Relaxed structures from a DFT study of the Σ31 (651)[-111] symmetric tilt grain boundary in fcc Ir

They can include metastable forms and reference structures, such as a clean host or a free molecule. Learned potentials proposed many of the starting structures, and made any amorphous part.

One form of the boundary (Ir98), relaxed in r2SCAN:
98
Lattice="6.6597 0 0 -2.2199 8.7398 0 0 0 24.5806" pbc="T T T"
Ir 2.224 3.089 0.047
Ir -0.001 4.655 0.214
Ir 4.434 6.219 0.4
Ir 2.218 7.771 0.64
Ir 2.23 0.581 1.037
Ir 0.004 2.111 1.31
Ir 4.449 3.662 1.483
Ir 2.219 5.221 1.628
Ir -0.025 6.79 1.823
Ir 4.431 8.333 2.185
Ir 4.449 1.13 2.582
Ir 2.236 2.672 2.75
Ir 0.003 4.215 2.921
Ir 4.437 5.797 3.042
Ir 2.175 7.332 3.203
Ir 2.214 0.191 3.739
Ir 0.021 1.678 4.043
Ir 4.435 3.253 4.254
Ir 2.223 4.83 4.314
Ir 0.01 6.395 4.402
Ir 4.591 0.951 5.646
Ir 2.244 2.203 5.646
Ir 0.037 3.934 5.646
Ir 4.486 5.543 5.646
Ir 2.525 7.157 5.646
Ir -1.721 8.257 5.646
Ir 0.01 6.395 6.89
Ir 4.435 3.253 7.038
Ir 2.223 4.83 6.978
Ir 0.021 1.678 7.249
Ir 2.214 0.191 7.553
Ir 2.175 7.332 8.089
Ir 4.437 5.797 8.25
Ir 0.003 4.215 8.371
Ir 2.236 2.672 8.542
Ir 4.449 1.13 8.71
Ir 4.431 8.333 9.107
Ir -0.025 6.79 9.469
Ir 2.219 5.221 9.664
Ir 4.449 3.662 9.809
Ir 0.004 2.111 9.982
Ir 2.23 0.581 10.256
Ir 2.218 7.771 10.653
Ir 4.434 6.219 10.892
Ir -0.001 4.655 11.078
Ir 2.224 3.089 11.245
Ir 4.45 1.558 11.448
Ir 0 0 11.791
Ir -0.011 7.182 12.134
Ir 2.215 5.651 12.337
Ir 4.441 4.085 12.504
Ir 0.005 2.52 12.69
Ir 2.222 0.968 12.93
Ir 2.21 8.159 13.327
Ir 4.436 6.629 13.601
Ir -0.009 5.078 13.773
Ir 2.221 3.518 13.919
Ir 4.465 1.95 14.113
Ir 0.009 0.407 14.475
Ir -0.009 7.61 14.872
Ir 2.204 6.068 15.04
Ir 4.437 4.524 15.211
Ir 0.003 2.942 15.332
Ir 2.265 1.407 15.493
Ir 2.226 8.549 16.029
Ir 4.419 7.061 16.333
Ir 0.004 5.487 16.544
Ir 2.216 3.909 16.605
Ir 4.43 2.345 16.693
Ir 6.16 0.483 17.936
Ir 1.915 1.583 17.936
Ir -0.046 3.197 17.936
Ir 4.403 4.806 17.936
Ir 2.196 6.537 17.936
Ir -0.152 7.788 17.936
Ir 4.43 2.345 19.18
Ir 2.216 3.909 19.268
Ir 0.004 5.487 19.329
Ir 4.419 7.061 19.54
Ir 2.226 8.549 19.843
Ir 2.265 1.407 20.38
Ir 0.003 2.942 20.54
Ir 4.437 4.524 20.661
Ir 2.204 6.068 20.832
Ir -0.009 7.61 21.001
Ir 0.009 0.407 21.398
Ir 4.465 1.95 21.76
Ir 2.221 3.518 21.954
Ir -0.009 5.078 22.1
Ir 4.436 6.629 22.272
Ir 2.21 8.159 22.546
Ir 2.222 0.968 22.943
Ir 0.005 2.52 23.183
Ir 4.441 4.085 23.368
Ir 2.215 5.651 23.536
Ir -0.011 7.182 23.739
Ir 0 0 24.082
Ir 4.45 1.558 24.424

One form of the boundary (Ir196), relaxed in r2SCAN:
196
Lattice="8.8796 -8.7398 0 4.4398 8.7398 0 0 0 24.592" pbc="T T T"
Ir 7.766 0.504 0.011
Ir 7.753 -6.695 0.207
Ir 5.546 2.039 0.18
Ir 3.317 3.576 0.394
Ir 5.55 -5.138 0.502
Ir 7.769 5.138 0.749
Ir 10.002 -3.576 0.857
Ir 5.567 6.695 1.044
Ir 7.774 -2.039 1.071
Ir 5.553 -0.504 1.24
Ir 12.212 -0.485 1.263
Ir 3.325 1.056 1.417
Ir 9.977 1.071 1.46
Ir 9.969 -6.121 1.619
Ir 7.779 2.622 1.715
Ir 5.542 4.167 1.897
Ir 7.786 -4.553 2.038
Ir 5.559 -3.031 2.257
Ir 3.339 5.733 2.3
Ir 3.346 -1.5 2.489
Ir 9.999 -1.468 2.528
Ir 1.113 0.062 2.684
Ir 7.769 0.082 2.701
Ir 5.536 1.626 2.845
Ir 7.748 -7.082 2.889
Ir 3.302 3.191 3.023
Ir 9.982 3.187 3.194
Ir 9.995 -4.002 3.527
Ir 7.782 4.72 3.456
Ir 7.8 -2.456 3.771
Ir 5.566 6.253 3.752
Ir 5.58 -0.936 3.941
Ir 12.199 -0.912 3.969
Ir 3.328 0.609 4.083
Ir 9.969 0.647 4.147
Ir 9.969 -6.55 4.242
Ir 7.745 2.181 4.35
Ir 5.482 3.741 4.475
Ir 7.805 -4.98 4.707
Ir 5.615 -3.437 4.929
Ir 3.358 5.33 5.008
Ir 3.328 -1.905 5.186
Ir 9.985 -1.973 5.335
Ir 1.105 -0.381 5.403
Ir 7.775 -0.326 5.44
Ir 7.747 -7.498 5.508
Ir 5.518 1.202 5.481
Ir 3.288 2.786 5.559
Ir 6.298 -5.31 6.773
Ir 10.372 -4.234 6.773
Ir 7.796 -3.004 6.773
Ir 5.56 -1.26 6.773
Ir 12.275 -1.323 6.773
Ir 10.094 0.226 6.773
Ir 3.333 0.323 6.773
Ir 1.125 1.887 6.773
Ir 8.584 2.199 6.773
Ir 6.298 3.394 6.773
Ir 8.363 4.798 6.773
Ir 5.652 5.973 6.773
Ir 7.747 -7.498 8.038
Ir 3.288 2.786 7.988
Ir 1.105 -0.381 8.144
Ir 7.775 -0.326 8.107
Ir 5.518 1.202 8.066
Ir 9.985 -1.973 8.212
Ir 3.328 -1.905 8.361
Ir 3.358 5.33 8.538
Ir 5.615 -3.437 8.617
Ir 7.805 -4.98 8.84
Ir 5.482 3.741 9.071
Ir 7.745 2.181 9.196
Ir 9.969 -6.55 9.305
Ir 9.969 0.647 9.4
Ir 3.328 0.609 9.463
Ir 5.58 -0.936 9.606
Ir 12.199 -0.912 9.577
Ir 7.8 -2.456 9.776
Ir 5.566 6.253 9.795
Ir 9.995 -4.002 10.02
Ir 7.782 4.72 10.09
Ir 9.982 3.187 10.353
Ir 3.302 3.191 10.523
Ir 7.748 -7.082 10.658
Ir 5.536 1.626 10.702
Ir 7.769 0.082 10.845
Ir 1.113 0.062 10.863
Ir 9.999 -1.468 11.018
Ir 3.346 -1.5 11.057
Ir 3.339 5.733 11.247
Ir 5.559 -3.031 11.289
Ir 7.786 -4.553 11.509
Ir 5.542 4.167 11.649
Ir 7.779 2.622 11.832
Ir 9.969 -6.121 11.927
Ir 3.325 1.056 12.13
Ir 9.977 1.071 12.087
Ir 5.553 -0.504 12.307
Ir 12.212 -0.485 12.284
Ir 7.774 -2.039 12.476
Ir 5.567 6.695 12.503
Ir 10.002 -3.576 12.69
Ir 7.769 5.138 12.798
Ir 5.55 -5.138 13.045
Ir 3.317 3.576 13.153
Ir 7.753 -6.695 13.34
Ir 5.546 2.039 13.367
Ir 7.766 0.504 13.536
Ir 1.108 0.485 13.559
Ir 9.994 -1.056 13.713
Ir 3.342 -1.071 13.756
Ir 3.351 6.121 13.915
Ir 5.541 -2.622 14.011
Ir 7.777 -4.167 14.193
Ir 5.534 4.553 14.334
Ir 9.981 -5.733 14.596
Ir 7.76 3.031 14.553
Ir 3.32 1.468 14.824
Ir 9.974 1.5 14.785
Ir 5.55 -0.082 14.997
Ir 12.206 -0.062 14.98
Ir 7.784 -1.626 15.141
Ir 5.571 7.082 15.185
Ir 10.017 -3.191 15.319
Ir 3.338 -3.187 15.49
Ir 5.537 -4.72 15.752
Ir 3.324 4.002 15.823
Ir 7.753 -6.253 16.048
Ir 5.519 2.456 16.067
Ir 7.739 0.936 16.237
Ir 1.12 0.912 16.265
Ir 3.35 -0.647 16.443
Ir 9.991 -0.609 16.379
Ir 3.35 6.55 16.538
Ir 5.575 -2.181 16.646
Ir 7.838 -3.741 16.771
Ir 5.514 4.98 17.003
Ir 7.704 3.437 17.225
Ir 9.962 -5.33 17.304
Ir 9.992 1.905 17.482
Ir 3.334 1.973 17.631
Ir 5.544 0.326 17.736
Ir 12.214 0.381 17.699
Ir 7.801 -1.202 17.777
Ir 5.572 7.498 17.804
Ir 10.032 -2.786 17.855
Ir 7.667 -5.973 19.069
Ir 4.957 -4.798 19.069
Ir 7.021 -3.394 19.069
Ir 4.736 -2.199 19.069
Ir 12.194 -1.887 19.069
Ir 9.986 -0.323 19.069
Ir 3.225 -0.226 19.069
Ir 1.044 1.323 19.069
Ir 7.76 1.26 19.069
Ir 5.523 3.004 19.069
Ir 2.947 4.234 19.069
Ir 7.021 5.31 19.069
Ir 10.032 -2.786 20.284
Ir 5.572 7.498 20.334
Ir 7.801 -1.202 20.362
Ir 5.544 0.326 20.403
Ir 12.214 0.381 20.44
Ir 3.334 1.973 20.508
Ir 9.992 1.905 20.657
Ir 9.962 -5.33 20.834
Ir 7.704 3.437 20.913
Ir 5.514 4.98 21.136
Ir 7.838 -3.741 21.367
Ir 5.575 -2.181 21.492
Ir 3.35 6.55 21.601
Ir 3.35 -0.647 21.696
Ir 9.991 -0.609 21.759
Ir 1.12 0.912 21.873
Ir 7.739 0.936 21.902
Ir 7.753 -6.253 22.091
Ir 5.519 2.456 22.072
Ir 3.324 4.002 22.316
Ir 5.537 -4.72 22.386
Ir 3.338 -3.187 22.649
Ir 10.017 -3.191 22.819
Ir 7.784 -1.626 22.998
Ir 5.571 7.082 22.954
Ir 5.55 -0.082 23.141
Ir 12.206 -0.062 23.159
Ir 3.32 1.468 23.314
Ir 9.974 1.5 23.353
Ir 9.981 -5.733 23.543
Ir 7.76 3.031 23.585
Ir 5.534 4.553 23.805
Ir 7.777 -4.167 23.945
Ir 5.541 -2.622 24.128
Ir 3.351 6.121 24.223
Ir 3.342 -1.071 24.383
Ir 9.994 -1.056 24.426
Ir 1.108 0.485 24.58

One form of the boundary (Ir194), relaxed in r2SCAN:
194
Lattice="8.8796 -8.7398 0 4.4398 8.7398 0 0 0 24.3438" pbc="T T T"
Ir 4.443 -3.081 0.003
Ir 11.093 -3.097 0.01
Ir 8.873 -1.558 0.209
Ir 2.209 -1.55 0.189
Ir -0.001 0 0.549
Ir 6.658 0 0.549
Ir 4.444 1.559 0.891
Ir 11.109 1.551 0.909
Ir 2.225 3.1 1.09
Ir 8.874 3.081 1.098
Ir 8.881 -4.082 1.264
Ir 6.648 4.657 1.255
Ir 6.667 -2.512 1.443
Ir 4.429 6.219 1.44
Ir 4.43 -0.966 1.667
Ir 11.101 -0.976 1.742
Ir 2.221 0.591 2.059
Ir 8.889 0.569 2.101
Ir 8.884 -6.637 2.351
Ir 6.66 2.098 2.359
Ir 6.664 -5.088 2.523
Ir 4.44 3.664 2.533
Ir 4.437 -3.52 2.656
Ir 11.096 -3.495 2.696
Ir 2.187 -1.949 2.848
Ir 8.878 -1.943 2.884
Ir 6.652 -0.414 3.246
Ir 4.433 8.339 3.244
Ir 4.449 1.123 3.625
Ir 11.115 1.12 3.616
Ir 2.225 2.674 3.79
Ir 8.89 2.653 3.795
Ir 8.881 -4.537 3.937
Ir 6.66 4.215 3.938
Ir 6.65 -2.954 4.059
Ir 4.42 5.814 4.085
Ir 4.379 -1.407 4.216
Ir 11.115 -1.377 4.45
Ir 2.208 0.196 4.805
Ir 8.925 0.188 4.837
Ir 6.673 1.64 5.123
Ir 8.857 -7.117 5.161
Ir 6.662 -5.514 5.27
Ir 4.433 -3.922 5.318
Ir 11.105 -3.906 5.34
Ir 4.435 3.251 5.263
Ir 8.882 -2.38 5.412
Ir 6.647 6.404 5.406
Ir 8.915 -4.807 6.633
Ir 6.69 -3.22 6.634
Ir 4.753 -1.595 6.636
Ir 7.182 -0.597 6.637
Ir 4.479 0.934 6.634
Ir 2.244 2.29 6.636
Ir 8.894 2.294 6.634
Ir 6.676 3.942 6.636
Ir 4.44 5.525 6.635
Ir 4.838 8.148 6.647
Ir 11.15 0.678 6.723
Ir 11.106 -3.904 7.93
Ir 8.882 -2.383 7.859
Ir 6.652 6.403 7.865
Ir 6.663 -5.507 8
Ir 4.434 -3.92 7.955
Ir 4.436 3.251 8.008
Ir 8.88 -7.099 8.123
Ir 6.67 1.639 8.151
Ir 8.916 0.185 8.439
Ir 2.216 0.197 8.469
Ir 11.121 -1.375 8.808
Ir 4.38 -1.406 9.056
Ir 6.651 -2.955 9.213
Ir 4.421 5.814 9.187
Ir 8.884 -4.534 9.336
Ir 6.661 4.216 9.334
Ir 2.228 2.676 9.483
Ir 8.889 2.656 9.478
Ir 4.451 1.125 9.65
Ir 11.116 1.119 9.634
Ir 6.651 -0.413 10.029
Ir 4.438 8.338 10.027
Ir 2.19 -1.949 10.427
Ir 8.879 -1.943 10.386
Ir 4.439 -3.52 10.615
Ir 11.098 -3.495 10.574
Ir 6.666 -5.089 10.75
Ir 4.444 3.666 10.74
Ir 8.884 -6.637 10.921
Ir 6.662 2.1 10.913
Ir 2.224 0.591 11.21
Ir 8.891 0.57 11.171
Ir 11.102 -0.975 11.524
Ir 4.43 -0.967 11.605
Ir 6.669 -2.513 11.828
Ir 4.429 6.219 11.831
Ir 8.883 -4.081 12.006
Ir 6.651 4.656 12.017
Ir 2.226 3.097 12.181
Ir 8.876 3.081 12.174
Ir 11.111 1.55 12.361
Ir 4.447 1.558 12.381
Ir 0.001 0 12.721
Ir 6.662 0 12.721
Ir 2.21 -1.551 13.081
Ir 8.876 -1.559 13.062
Ir 4.445 -3.081 13.269
Ir 11.095 -3.1 13.262
Ir 6.671 -4.657 13.427
Ir 4.438 4.082 13.436
Ir 8.891 -6.219 13.612
Ir 6.652 2.512 13.615
Ir 8.89 0.966 13.839
Ir 2.219 0.976 13.914
Ir 11.098 -0.591 14.231
Ir 4.431 -0.569 14.272
Ir 6.66 -2.098 14.531
Ir 4.436 6.637 14.523
Ir 8.879 -3.664 14.704
Ir 6.655 5.088 14.694
Ir 8.882 3.52 14.828
Ir 2.223 3.495 14.868
Ir 11.132 1.949 15.02
Ir 4.441 1.943 15.056
Ir 8.887 -8.339 15.416
Ir 6.667 0.414 15.418
Ir 2.205 -1.12 15.788
Ir 8.87 -1.123 15.797
Ir 4.43 -2.653 15.966
Ir 11.095 -2.674 15.962
Ir 6.659 -4.215 16.109
Ir 4.439 4.537 16.109
Ir 6.669 2.954 16.231
Ir 8.9 -5.814 16.257
Ir 8.941 1.407 16.388
Ir 2.204 1.377 16.621
Ir 4.395 -0.188 17.009
Ir 11.111 -0.196 16.977
Ir 6.647 -1.64 17.295
Ir 4.462 7.117 17.333
Ir 8.884 -3.251 17.435
Ir 6.657 5.514 17.442
Ir 2.214 3.906 17.512
Ir 8.886 3.922 17.49
Ir 6.672 -6.404 17.578
Ir 4.437 2.38 17.583
Ir 8.481 -8.148 18.819
Ir 8.88 -5.525 18.807
Ir 6.643 -3.942 18.808
Ir 4.426 -2.294 18.806
Ir 11.076 -2.29 18.808
Ir 8.841 -0.934 18.806
Ir 6.137 0.597 18.809
Ir 8.567 1.595 18.808
Ir 6.629 3.22 18.806
Ir 4.404 4.807 18.805
Ir 2.169 -0.678 18.895
Ir 6.667 -6.403 20.036
Ir 4.437 2.383 20.031
Ir 2.213 3.904 20.102
Ir 8.885 3.92 20.127
Ir 8.883 -3.251 20.18
Ir 6.656 5.507 20.172
Ir 6.65 -1.639 20.322
Ir 4.44 7.099 20.295
Ir 4.403 -0.185 20.611
Ir 11.103 -0.197 20.641
Ir 2.199 1.375 20.979
Ir 8.939 1.406 21.228
Ir 8.898 -5.814 21.358
Ir 6.668 2.955 21.385
Ir 6.658 -4.216 21.506
Ir 4.436 4.534 21.508
Ir 4.43 -2.656 21.649
Ir 11.092 -2.676 21.655
Ir 2.203 -1.119 21.806
Ir 8.868 -1.125 21.822
Ir 8.882 -8.338 22.199
Ir 6.668 0.413 22.2
Ir 4.44 1.943 22.558
Ir 11.129 1.949 22.599
Ir 2.221 3.495 22.746
Ir 8.881 3.52 22.787
Ir 8.876 -3.666 22.912
Ir 6.654 5.089 22.922
Ir 6.657 -2.1 23.085
Ir 4.435 6.637 23.092
Ir 4.428 -0.57 23.343
Ir 11.095 -0.591 23.382
Ir 2.217 0.975 23.696
Ir 8.889 0.967 23.777
Ir 8.891 -6.219 24.003
Ir 6.651 2.513 24
Ir 6.668 -4.656 24.189
Ir 4.437 4.081 24.178

One form of the boundary (Ir96), relaxed in r2SCAN:
96
Lattice="6.6597 0 0 -2.2199 8.7398 0 0 0 24.1279" pbc="T T T"
Ir 3.331 0.411 0.128
Ir 1.112 1.936 0.514
Ir 5.555 3.494 0.698
Ir 3.332 5.084 0.86
Ir 1.108 6.646 1.037
Ir -1.114 8.16 1.319
Ir 5.55 0.973 1.639
Ir 3.324 2.513 1.934
Ir 1.113 4.08 2.122
Ir -1.105 5.648 2.292
Ir 3.325 7.187 2.477
Ir 3.33 0 2.828
Ir 1.115 1.552 3.18
Ir 5.545 3.092 3.365
Ir 3.327 4.659 3.534
Ir 1.116 6.227 3.722
Ir -1.11 7.767 4.018
Ir 5.554 0.58 4.338
Ir 3.331 2.094 4.619
Ir 1.107 3.656 4.797
Ir -1.115 5.246 4.959
Ir 3.328 6.804 5.142
Ir 1.109 8.329 5.528
Ir 1.119 1.107 5.886
Ir 5.552 2.655 6.056
Ir 3.332 4.201 6.188
Ir 1.088 5.797 6.337
Ir -1.092 7.363 6.736
Ir 5.567 0.167 7.103
Ir 3.321 1.616 7.403
Ir 1.1 3.221 7.511
Ir -1.115 4.819 7.577
Ir 3.318 6.365 7.657
Ir 1.145 0.663 8.86
Ir 5.564 2.288 8.86
Ir 3.343 3.928 8.86
Ir 1.104 5.502 8.86
Ir 1.44 8.108 8.86
Ir -1.115 4.819 10.143
Ir 3.318 6.365 10.063
Ir 1.1 3.221 10.21
Ir 3.321 1.616 10.318
Ir 5.567 0.167 10.617
Ir -1.092 7.363 10.985
Ir 1.088 5.797 11.383
Ir 3.332 4.201 11.533
Ir 5.552 2.655 11.664
Ir 1.119 1.107 11.834
Ir 1.109 8.329 12.192
Ir 3.328 6.804 12.578
Ir -1.115 5.246 12.762
Ir 1.107 3.656 12.924
Ir 3.331 2.094 13.101
Ir 5.554 0.58 13.383
Ir -1.11 7.767 13.703
Ir 1.116 6.227 13.998
Ir 3.327 4.659 14.186
Ir 5.545 3.092 14.355
Ir 1.115 1.552 14.541
Ir 3.33 0 14.892
Ir 3.325 7.187 15.244
Ir -1.105 5.648 15.429
Ir 1.113 4.08 15.598
Ir 3.324 2.513 15.786
Ir 5.55 0.973 16.082
Ir -1.114 8.16 16.401
Ir 1.108 6.646 16.683
Ir 3.332 5.084 16.861
Ir 5.555 3.494 17.023
Ir 1.112 1.936 17.206
Ir 3.331 0.411 17.592
Ir 3.32 7.633 17.95
Ir -1.112 6.085 18.12
Ir 1.108 4.538 18.252
Ir 3.352 2.943 18.401
Ir 5.532 1.377 18.8
Ir -1.128 8.572 19.167
Ir 1.119 7.124 19.466
Ir 5.554 3.92 19.641
Ir 3.339 5.519 19.574
Ir 1.122 2.375 19.721
Ir 3 0.632 20.924
Ir 3.336 3.238 20.924
Ir 1.097 4.811 20.924
Ir -1.124 6.452 20.924
Ir 3.294 8.076 20.924
Ir 1.122 2.375 22.127
Ir 5.554 3.92 22.207
Ir 3.339 5.519 22.274
Ir 1.119 7.124 22.382
Ir -1.128 8.572 22.681
Ir 5.532 1.377 23.049
Ir 3.352 2.943 23.447
Ir 1.108 4.538 23.597
Ir -1.112 6.085 23.728
Ir 3.32 7.633 23.898

One form of the boundary (Ir102), relaxed in r2SCAN:
102
Lattice="6.6597 0 0 -2.2199 8.7398 0 0 0 25.6607" pbc="T T T"
Ir 2.204 8.159 0.049
Ir 2.221 0.98 0.279
Ir 0.01 2.538 0.53
Ir 4.444 4.089 0.755
Ir 2.209 5.627 0.972
Ir -0.009 7.189 1.225
Ir 0 0 1.489
Ir 4.449 1.551 1.752
Ir 2.231 3.112 2.006
Ir -0.005 4.651 2.223
Ir 4.43 6.202 2.447
Ir 2.219 7.759 2.699
Ir 2.235 0.581 2.929
Ir 0.013 2.129 3.221
Ir 4.443 3.664 3.479
Ir 2.224 5.213 3.68
Ir -0.007 6.765 3.883
Ir 4.413 8.341 4.11
Ir 4.435 1.133 4.443
Ir 2.232 2.675 4.751
Ir 0.016 4.218 4.941
Ir 4.443 5.751 5.163
Ir 2.216 7.321 5.313
Ir 2.175 0.149 5.49
Ir -0.002 1.711 5.917
Ir 4.467 3.236 6.204
Ir 2.196 4.758 6.486
Ir 0.006 6.352 6.574
Ir 4.448 7.927 6.673
Ir 4.975 1.201 7.904
Ir 2.509 2.505 7.904
Ir -0.003 3.583 7.904
Ir 4.491 5.436 7.904
Ir 2.297 7.018 7.904
Ir 0.422 8.696 7.904
Ir 4.448 7.927 9.135
Ir 0.006 6.352 9.234
Ir 2.196 4.758 9.322
Ir 4.467 3.236 9.604
Ir -0.002 1.711 9.891
Ir 2.175 0.149 10.318
Ir 2.216 7.321 10.495
Ir 4.443 5.751 10.645
Ir 0.016 4.218 10.867
Ir 2.232 2.675 11.057
Ir 4.435 1.133 11.365
Ir 4.413 8.341 11.698
Ir -0.007 6.765 11.925
Ir 2.224 5.213 12.128
Ir 4.443 3.664 12.329
Ir 0.013 2.129 12.587
Ir 2.235 0.581 12.879
Ir 2.219 7.759 13.109
Ir 4.43 6.202 13.361
Ir -0.005 4.651 13.585
Ir 2.231 3.112 13.802
Ir 4.449 1.551 14.056
Ir 0 0 14.319
Ir -0.009 7.189 14.583
Ir 2.209 5.627 14.836
Ir 4.444 4.089 15.053
Ir 0.01 2.538 15.278
Ir 2.221 0.98 15.529
Ir 2.204 8.159 15.759
Ir 4.427 6.611 16.052
Ir -0.004 5.076 16.31
Ir 2.216 3.526 16.51
Ir 4.446 1.974 16.714
Ir 0.027 0.399 16.941
Ir 0.005 7.606 17.273
Ir 2.208 6.065 17.581
Ir 4.424 4.522 17.771
Ir -0.003 2.988 17.993
Ir 2.224 1.419 18.144
Ir 2.265 8.591 18.32
Ir 4.442 7.029 18.747
Ir -0.027 5.504 19.034
Ir 2.244 3.982 19.316
Ir 4.433 2.388 19.404
Ir -0.008 0.812 19.503
Ir 4.018 0.043 20.734
Ir 2.143 1.722 20.734
Ir -0.052 3.304 20.734
Ir 4.443 5.157 20.734
Ir 1.931 6.235 20.734
Ir -0.536 7.539 20.734
Ir -0.008 0.812 21.966
Ir 4.433 2.388 22.065
Ir 2.244 3.982 22.153
Ir -0.027 5.504 22.435
Ir 4.442 7.029 22.722
Ir 2.265 8.591 23.149
Ir 2.224 1.419 23.325
Ir -0.003 2.988 23.475
Ir 4.424 4.522 23.697
Ir 2.208 6.065 23.888
Ir 0.005 7.606 24.196
Ir 0.027 0.399 24.528
Ir 4.446 1.974 24.755
Ir 2.216 3.526 24.959
Ir -0.004 5.076 25.159
Ir 4.427 6.611 25.417

The cleaved cell (Ir98), relaxed in r2SCAN:
98
Lattice="6.6597 0 0 -2.2199 8.7398 0 0 0 37.5806" pbc="T T F"
Ir 0.106 5.943 6.987
Ir 2.263 4.436 7.21
Ir 4.449 2.872 7.41
Ir 0.03 1.289 7.645
Ir -0.022 8.438 7.843
Ir 2.229 6.916 8.085
Ir 4.483 5.377 8.254
Ir 0.012 3.785 8.442
Ir 2.25 2.232 8.668
Ir 4.441 0.695 8.905
Ir 4.413 7.899 9.175
Ir -0.009 6.369 9.513
Ir 2.236 4.821 9.777
Ir 4.453 3.276 9.987
Ir 0.009 1.715 10.207
Ir 2.233 0.178 10.465
Ir 2.242 7.371 10.735
Ir 4.464 5.825 10.973
Ir 0.012 4.261 11.205
Ir 2.227 2.708 11.41
Ir 4.449 1.153 11.649
Ir 4.446 8.336 11.926
Ir 0.007 6.789 12.181
Ir 2.233 5.236 12.413
Ir 4.459 3.684 12.628
Ir 0.016 2.125 12.849
Ir 2.229 0.573 13.095
Ir 2.218 7.77 13.394
Ir 4.445 6.219 13.656
Ir 0.016 4.673 13.877
Ir 2.238 3.115 14.08
Ir 4.454 1.563 14.302
Ir 0.013 0.013 14.591
Ir 0.007 7.197 14.903
Ir 2.233 5.664 15.127
Ir 4.459 4.11 15.324
Ir 0.012 2.543 15.535
Ir 2.222 0.991 15.76
Ir 2.227 8.184 16.082
Ir 4.446 6.653 16.365
Ir 0.007 5.104 16.57
Ir 2.235 3.546 16.744
Ir 4.468 1.971 16.946
Ir 0.015 0.436 17.295
Ir 0.001 7.64 17.653
Ir 2.217 6.104 17.837
Ir 4.449 4.563 18.03
Ir 0.008 2.973 18.163
Ir 2.269 1.427 18.327
Ir 2.242 8.591 18.813
Ir 4.427 7.091 19.118
Ir 0.021 5.531 19.345
Ir 2.225 3.951 19.419
Ir 4.441 2.377 19.516
Ir 6.186 0.504 20.73
Ir 2.206 6.609 20.746
Ir -0.166 7.846 20.731
Ir 1.911 1.653 20.77
Ir -0.049 3.263 20.762
Ir 4.412 4.87 20.756
Ir 4.423 2.415 21.993
Ir 2.224 3.987 22.074
Ir 0.019 5.559 22.135
Ir 4.424 7.12 22.359
Ir 2.237 8.614 22.654
Ir 2.274 1.458 23.199
Ir 0.011 3.016 23.356
Ir 4.448 4.596 23.477
Ir 2.211 6.13 23.662
Ir -0.004 7.667 23.836
Ir 0.002 0.463 24.194
Ir 4.467 1.996 24.56
Ir 2.23 3.572 24.77
Ir 0.004 5.138 24.939
Ir 4.446 6.689 25.13
Ir 2.219 8.223 25.408
Ir 2.219 1.031 25.754
Ir 0.01 2.591 25.974
Ir 4.448 4.155 26.176
Ir 2.226 5.716 26.354
Ir 0.011 7.261 26.578
Ir 0.011 0.078 26.866
Ir 4.455 1.628 27.174
Ir 2.231 3.164 27.405
Ir 0.011 4.73 27.594
Ir 4.441 6.273 27.782
Ir 2.19 7.82 28.066
Ir 2.189 0.608 28.488
Ir 0.006 2.146 28.719
Ir 4.474 3.689 28.915
Ir 2.229 5.247 29.105
Ir 0.03 6.826 29.302
Ir 4.435 8.367 29.495
Ir 4.408 1.145 29.782
Ir 2.257 2.755 29.964
Ir 0.01 4.338 30.17
Ir 4.471 5.893 30.358
Ir 2.312 7.393 30.594
